Relaxed structures from a DFT study of one Se atom on free-standing pristine hexagonal bilayer SiO2

They can include metastable forms, forms that only their symmetry keeps from distorting, and reference structures, such as a clean host or a free molecule. Many lattices were held, and may come from another functional. Learned potentials proposed many of the starting structures, and made any amorphous part.

A sheet (56 O, 1 Se and 28 Si atoms, net moment 2 μB), relaxed in r2SCAN+rVV10:
85
Lattice="13.1536 4.5565 0 -10.5229 9.1131 0 0 0 18" pbc="T T F"
O 1.294 2.244 5.302
O -1.337 2.311 5.302
O 3.925 2.311 5.302
O -5.226 4.556 5.302
O 0.036 4.556 5.302
O 5.298 4.556 5.303
O 10.559 4.556 5.302
O -6.598 6.801 5.302
O -1.337 6.801 5.302
O 3.924 6.8 5.303
O 9.186 6.801 5.302
O -3.968 6.867 5.302
O 1.294 6.867 5.302
O 6.555 6.867 5.302
O -7.856 9.112 5.302
O -2.594 9.112 5.302
O 2.667 9.112 5.302
O -3.967 11.357 5.302
O -1.337 11.424 5.302
O 1.294 11.357 5.303
O 3.925 11.424 5.302
Si 2.628 1.518 5.837
Si -0.002 3.037 5.837
Si 5.259 3.037 5.838
Si -5.264 6.075 5.838
Si -0.003 6.074 5.837
Si 5.259 6.074 5.838
Si 10.52 6.075 5.837
Si -7.894 7.594 5.838
Si -2.633 7.593 5.838
Si 2.628 7.593 5.838
Si 7.89 7.594 5.838
Si -2.633 10.631 5.837
Si 2.629 10.631 5.837
Si -0.002 12.15 5.837
O -0.002 12.15 7.45
O 2.629 1.518 7.45
O -0.002 3.037 7.45
O 5.26 3.037 7.45
O -5.263 6.075 7.45
O -0.002 6.075 7.45
O 5.26 6.075 7.451
O 10.522 6.076 7.45
O -7.894 7.594 7.45
O -2.632 7.594 7.45
O 2.629 7.593 7.451
O 7.89 7.594 7.45
O -2.632 10.631 7.45
O 2.63 10.63 7.45
Si 2.63 1.519 9.063
Si -0.001 3.037 9.063
Si 5.261 3.038 9.063
Si -5.262 6.075 9.063
Si -0.001 6.075 9.063
Si 5.261 6.075 9.063
Si 10.522 6.076 9.063
Si -7.892 7.595 9.063
Si -2.632 7.593 9.063
Si 2.629 7.592 9.063
Si 7.891 7.594 9.063
Si -2.632 10.631 9.063
Si 2.634 10.629 9.062
Si -0.005 12.153 9.062
O -1.292 2.236 9.598
O 3.97 2.236 9.598
O 1.339 2.32 9.598
O 6.6 2.32 9.598
O -0.05 4.556 9.598
O 5.212 4.556 9.598
O 10.475 4.557 9.597
O -3.922 6.791 9.598
O 1.338 6.792 9.598
O 6.6 6.792 9.598
O -6.553 6.878 9.598
O -1.292 6.877 9.598
O 3.969 6.876 9.598
O 9.231 6.877 9.598
O -7.942 9.113 9.599
O -2.681 9.112 9.598
O 2.579 9.112 9.598
O 7.842 9.113 9.598
O -1.291 11.346 9.598
O 1.339 11.434 9.593
O 3.97 11.351 9.597
Se 1.382 11.511 12.698

A sheet (56 O, 1 Se and 28 Si atoms, net moment 2 μB), relaxed in r2SCAN+rVV10:
85
Lattice="13.1536 4.5565 0 -10.5229 9.1131 0 0 0 18" pbc="T T F"
O 1.293 2.247 5.617
O -1.337 2.319 5.618
O 3.924 2.319 5.614
O -5.222 4.56 5.613
O 0.04 4.561 5.615
O 5.301 4.561 5.613
O 10.563 4.562 5.613
O -6.598 6.804 5.611
O -1.337 6.804 5.614
O 3.924 6.804 5.613
O 9.186 6.803 5.615
O -3.968 6.875 5.613
O 1.293 6.875 5.614
O 6.555 6.875 5.614
O -7.852 9.118 5.611
O -2.591 9.117 5.613
O 2.671 9.117 5.612
O -3.968 11.36 5.613
O -1.338 11.432 5.612
O 1.293 11.36 5.609
O 3.924 11.432 5.61
Si 2.629 1.523 6.149
Si 5.26 3.042 6.149
Si -5.263 6.079 6.147
Si 5.26 6.08 6.149
Si -7.893 7.599 6.144
Si -2.632 7.599 6.148
Si 2.629 7.599 6.148
Si 7.891 7.598 6.149
Si -2.632 10.636 6.147
Si 2.629 10.637 6.144
Si -0.001 12.155 6.146
Si -0.001 3.043 6.153
Si -0.002 6.08 6.15
Si 10.522 6.08 6.151
O 2.632 1.519 7.762
O 0 3.044 7.765
O 5.261 3.042 7.761
O -5.264 6.079 7.76
O -0.002 6.081 7.763
O 5.259 6.079 7.761
O 10.519 6.076 7.763
O -7.893 7.598 7.758
O -2.633 7.598 7.761
O 2.629 7.6 7.761
O 7.89 7.597 7.762
O -2.631 10.636 7.76
O 2.629 10.637 7.758
O 0.001 12.152 7.759
Si 2.63 1.524 9.375
Si -0.001 3.043 9.379
Si 5.261 3.042 9.374
Si -5.263 6.078 9.373
Si -0.003 6.081 9.376
Si 5.258 6.08 9.374
Si 10.521 6.081 9.377
Si -7.891 7.6 9.369
Si -2.634 7.598 9.374
Si 2.628 7.599 9.373
Si 7.89 7.597 9.375
Si -2.632 10.635 9.373
Si 2.629 10.636 9.369
Si -0.003 12.156 9.371
O -1.307 2.265 9.907
O 1.335 2.316 9.908
O 3.964 2.252 9.91
O 6.594 2.313 9.909
O -0.03 4.563 9.913
O 5.227 4.561 9.909
O 10.485 4.56 9.909
O -3.934 6.812 9.909
O 1.327 6.818 9.909
O 6.588 6.813 9.909
O -6.565 6.863 9.907
O -1.304 6.866 9.91
O 3.958 6.866 9.909
O 9.218 6.863 9.911
O -7.921 9.117 9.91
O -2.666 9.117 9.908
O 2.601 9.119 9.907
O 7.86 9.116 9.909
O -1.298 11.364 9.908
O 1.331 11.425 9.909
O 3.958 11.375 9.906
Se 2.702 13.251 12.391

A sheet (56 O, 1 Se and 28 Si atoms, net moment 2 μB), relaxed in r2SCAN+rVV10:
85
Lattice="13.1536 4.5565 0 -10.5229 9.1131 0 0 0 18" pbc="T T F"
O 1.263 2.223 5.632
O -1.368 2.302 5.635
O 3.894 2.302 5.633
O -5.245 4.541 5.636
O 0.016 4.54 5.633
O 5.279 4.54 5.638
O 10.539 4.541 5.636
O -6.63 6.78 5.635
O -1.369 6.778 5.635
O 3.892 6.777 5.638
O 9.154 6.779 5.636
O -3.999 6.86 5.636
O 1.262 6.859 5.634
O 6.523 6.859 5.637
O -7.877 9.097 5.634
O -2.613 9.097 5.636
O 2.648 9.096 5.637
O -3.998 11.334 5.636
O 1.263 11.336 5.636
O -1.367 11.416 5.636
O 3.893 11.415 5.636
Si 2.602 1.503 6.167
Si -0.029 3.022 6.167
Si 5.233 3.021 6.171
Si -5.291 6.06 6.171
Si -0.03 6.059 6.168
Si 5.232 6.059 6.173
Si 10.493 6.06 6.171
Si -7.922 7.578 6.17
Si -2.66 7.578 6.17
Si 2.601 7.577 6.172
Si 7.862 7.579 6.172
Si -2.659 10.616 6.171
Si 2.601 10.615 6.171
Si -0.029 12.135 6.171
O 2.6 1.504 7.78
O -0.027 3.022 7.781
O 5.23 3.015 7.784
O -5.292 6.062 7.783
O -0.029 6.056 7.782
O 5.233 6.06 7.785
O 10.494 6.062 7.784
O -7.922 7.579 7.783
O -2.659 7.577 7.783
O 2.596 7.577 7.784
O 7.863 7.579 7.784
O -2.658 10.615 7.784
O 2.601 10.617 7.784
O -0.028 12.136 7.784
Si 2.604 1.501 9.392
Si -0.028 3.022 9.392
Si 5.235 3.021 9.397
Si -5.291 6.062 9.396
Si -0.028 6.061 9.393
Si 5.233 6.06 9.399
Si 10.493 6.063 9.396
Si -7.923 7.578 9.396
Si -2.659 7.578 9.396
Si 2.602 7.579 9.397
Si 7.862 7.581 9.397
Si -2.657 10.616 9.397
Si 2.6 10.617 9.397
Si -0.029 12.138 9.397
O -1.331 2.244 9.93
O 3.932 2.236 9.932
O 1.302 2.287 9.931
O 6.56 2.278 9.933
O -0.044 4.541 9.931
O 5.22 4.539 9.927
O 10.468 4.544 9.932
O -6.594 6.844 9.932
O -3.964 6.801 9.932
O -1.334 6.834 9.931
O 1.295 6.802 9.933
O 3.933 6.848 9.929
O 6.561 6.799 9.934
O 9.193 6.846 9.932
O -7.951 9.098 9.93
O -2.677 9.096 9.932
O 2.572 9.098 9.932
O 7.837 9.1 9.932
O -1.331 11.357 9.932
O 1.299 11.401 9.933
O 3.93 11.352 9.932
Se 2.312 4.35 12.368

A sheet (56 O, 1 Se and 28 Si atoms), relaxed in r2SCAN+rVV10:
85
Lattice="13.1536 4.5565 0 -10.5229 9.1131 0 0 0 18" pbc="T T F"
O -1.323 2.302 6.847
O -6.625 6.789 6.841
O 9.205 6.796 6.842
O -3.973 11.351 6.843
O 3.902 11.453 6.844
O 1.305 2.249 6.859
O 3.929 2.339 6.86
O 10.565 4.539 6.852
O -5.213 4.557 6.858
O 0.041 4.56 6.858
O 5.324 4.573 6.852
O -1.349 6.789 6.871
O 3.929 6.798 6.871
O -3.991 6.871 6.857
O 1.291 6.878 6.875
O 6.571 6.883 6.857
O -7.834 9.129 6.853
O -2.599 9.099 6.852
O 2.687 9.112 6.857
O 1.273 11.331 6.859
O -1.351 11.417 6.861
Si 2.643 1.532 7.4
Si 0.006 3.037 7.384
Si 5.272 3.054 7.389
Si -5.287 6.076 7.387
Si -0.005 6.076 7.403
Si 5.277 6.087 7.395
Si 10.537 6.06 7.376
Si -7.908 7.609 7.373
Si -2.65 7.584 7.395
Si 2.635 7.596 7.403
Si 7.915 7.593 7.387
Si -2.646 10.618 7.389
Si 2.623 10.634 7.382
Si -0.014 12.136 7.4
O 2.655 1.538 9.01
O -0.005 3.054 8.999
O 5.292 3.074 8.999
O -5.319 6.08 9.001
O -0.003 6.073 9.017
O 5.294 6.106 9.008
O 10.536 6.065 8.991
O -7.908 7.602 8.989
O -2.668 7.565 9.008
O 2.633 7.601 9.017
O 7.946 7.587 9.002
O -2.667 10.595 8.999
O 2.637 10.619 8.997
O -0.026 12.13 9.01
Si 2.684 1.558 10.623
Si 0.061 3.038 10.6
Si 5.292 3.071 10.613
Si 10.526 6.006 10.593
Si -5.333 6.063 10.613
Si -0.031 6.081 10.63
Si 5.316 6.092 10.621
Si -2.689 7.578 10.62
Si 2.661 7.592 10.629
Si 7.961 7.604 10.614
Si -7.893 7.665 10.589
Si -2.666 10.6 10.614
Si 2.565 10.632 10.597
Si -0.055 12.11 10.624
O -1.141 1.998 11.111
O 10.239 4.522 11.149
O -6.73 6.695 11.141
O 1.313 6.84 11.15
O 6.662 6.812 11.149
O -4.036 6.858 11.148
O 9.354 6.967 11.142
O -7.595 9.146 11.146
O 2.781 9.13 11.15
O 3.765 11.682 11.111
Se 2.639 13.656 11.064
O 3.98 2.345 11.156
O 6.574 2.278 11.159
O 1.472 2.506 11.155
O -0.141 4.543 11.15
O -5.261 4.556 11.158
O 5.328 4.582 11.159
O -1.355 6.839 11.156
O 3.981 6.829 11.156
O -2.699 9.088 11.159
O 1.151 11.152 11.153
O -1.356 11.331 11.156

A sheet (56 O, 1 Se and 28 Si atoms), relaxed in r2SCAN+rVV10:
85
Lattice="13.1536 4.5565 0 -10.5229 9.1131 0 0 0 18" pbc="T T F"
O 1.314 2.337 6.793
O 5.167 4.533 6.807
O 0.005 4.599 6.813
O 10.561 4.577 6.838
O -6.538 6.817 6.818
O 9.193 6.81 6.831
O 3.951 6.852 6.849
O -7.846 9.079 6.79
O -2.64 9.128 6.849
O 2.628 9.121 6.83
O -3.981 11.37 6.804
O 1.327 11.394 6.839
O -1.346 2.369 6.888
O -3.92 6.806 6.856
O 6.574 6.776 6.863
O -1.299 6.877 6.851
O 1.326 6.852 6.854
O 7.883 9.081 6.855
O 3.997 11.335 6.887
O -1.324 11.429 6.896
O 3.902 2.232 7.243
Si 2.514 1.448 7.369
Si -0.003 3.094 7.389
Si 5.285 3.052 7.428
Si -5.241 6.047 7.385
Si 5.235 6.048 7.384
Si 0.007 6.104 7.385
Si 10.524 6.092 7.39
Si -7.847 7.563 7.389
Si -2.627 7.607 7.387
Si 2.638 7.614 7.387
Si 7.883 7.56 7.387
Si -2.649 10.647 7.385
Si 2.64 10.631 7.391
Si 0.025 12.174 7.383
Se 0.313 0.188 9
O 2.112 1.218 9
O 0.087 3.226 9
O 5.547 3.201 9
O -5.238 6.044 9
O 5.224 6.021 9
O -0.001 6.102 9
O 10.453 6.09 9
O -7.692 7.574 9
O -2.633 7.62 9
O 2.647 7.615 9
O 7.88 7.562 9
O -2.682 10.644 9
O 2.6 10.573 9
O 0.078 12.202 9
Si 2.514 1.448 10.631
Si -0.003 3.093 10.61
Si 5.285 3.052 10.572
Si -5.242 6.048 10.615
Si 5.235 6.048 10.616
Si 0.007 6.103 10.614
Si 10.524 6.092 10.609
Si -7.848 7.563 10.611
Si -2.627 7.606 10.612
Si 2.637 7.613 10.613
Si 7.883 7.561 10.613
Si -2.649 10.646 10.614
Si 2.639 10.631 10.609
Si 0.025 12.174 10.617
O 3.901 2.233 10.756
O -1.347 2.37 11.112
O -3.922 6.809 11.144
O 6.572 6.778 11.136
O -1.301 6.874 11.149
O 1.325 6.854 11.146
O 7.885 9.082 11.145
O 3.996 11.336 11.113
O -1.325 11.43 11.104
O 1.313 2.336 11.207
O 5.169 4.532 11.194
O 0.007 4.598 11.187
O 10.562 4.577 11.162
O -6.539 6.816 11.183
O 9.192 6.808 11.168
O 3.949 6.85 11.151
O -7.846 9.078 11.21
O -2.636 9.128 11.15
O 2.629 9.121 11.17
O -3.983 11.367 11.196
O 1.327 11.394 11.16

A sheet (56 O, 1 Se and 28 Si atoms, net moment 2 μB), relaxed in r2SCAN+rVV10:
85
Lattice="13.1536 4.5565 0 -10.5229 9.1131 0 0 0 18" pbc="T T F"
O -1.331 2.297 6.847
O 1.322 2.297 6.847
O 3.946 2.286 6.849
O -0.004 4.561 6.849
O 10.501 4.554 6.847
O -6.571 6.836 6.848
O -1.315 6.84 6.85
O 9.199 6.833 6.848
O -7.87 9.116 6.849
O -2.638 9.112 6.85
O 2.635 9.109 6.849
O -1.319 11.386 6.848
O 1.306 11.372 6.847
O 3.959 11.374 6.848
O 6.575 2.278 6.851
O -5.262 4.557 6.851
O 5.267 4.558 6.85
O -3.943 6.83 6.851
O 1.314 6.836 6.851
O 3.942 6.829 6.851
O 6.571 6.841 6.851
Si 2.632 1.524 7.381
Si -0.004 3.042 7.38
Si 5.262 3.04 7.387
Si -5.259 6.074 7.387
Si -0.002 6.079 7.387
Si 5.26 6.076 7.387
Si 10.516 6.075 7.381
Si -7.887 7.595 7.381
Si -2.632 7.594 7.387
Si 2.63 7.592 7.387
Si 7.888 7.595 7.387
Si -2.635 10.63 7.386
Si 2.633 10.629 7.381
Si -0.003 12.147 7.38
Se -0.001 0 9
O 2.64 1.53 9
O 5.261 3.039 9
O -0.004 3.05 9
O -5.261 6.076 9
O -0.002 6.077 8.999
O 5.26 6.075 9
O 10.506 6.081 9
O -7.878 7.589 9
O -2.631 7.595 8.999
O 2.63 7.594 9
O 7.89 7.594 9
O -2.632 10.63 8.999
O 2.632 10.62 9
O -0.012 12.141 8.999
Si 2.632 1.524 10.619
Si -0.004 3.042 10.619
Si 5.263 3.04 10.612
Si -5.26 6.074 10.613
Si -0.002 6.079 10.612
Si 5.26 6.075 10.612
Si 10.516 6.075 10.618
Si -7.888 7.595 10.619
Si -2.632 7.594 10.612
Si 2.63 7.591 10.613
Si 7.888 7.595 10.612
Si -2.634 10.63 10.612
Si 2.633 10.628 10.619
Si -0.004 12.146 10.618
O 6.575 2.278 11.148
O -5.262 4.557 11.148
O -0.005 4.561 11.149
O 5.267 4.558 11.149
O -3.942 6.829 11.148
O -1.314 6.841 11.149
O 1.314 6.835 11.149
O 3.942 6.828 11.149
O 6.572 6.84 11.149
O -2.639 9.112 11.149
O -1.33 2.297 11.152
O 1.322 2.298 11.153
O 3.946 2.285 11.151
O 10.499 4.554 11.151
O -6.572 6.836 11.152
O 9.2 6.833 11.151
O -7.871 9.116 11.152
O 2.635 9.109 11.15
O -1.319 11.385 11.15
O 1.305 11.371 11.152
O 3.958 11.374 11.152
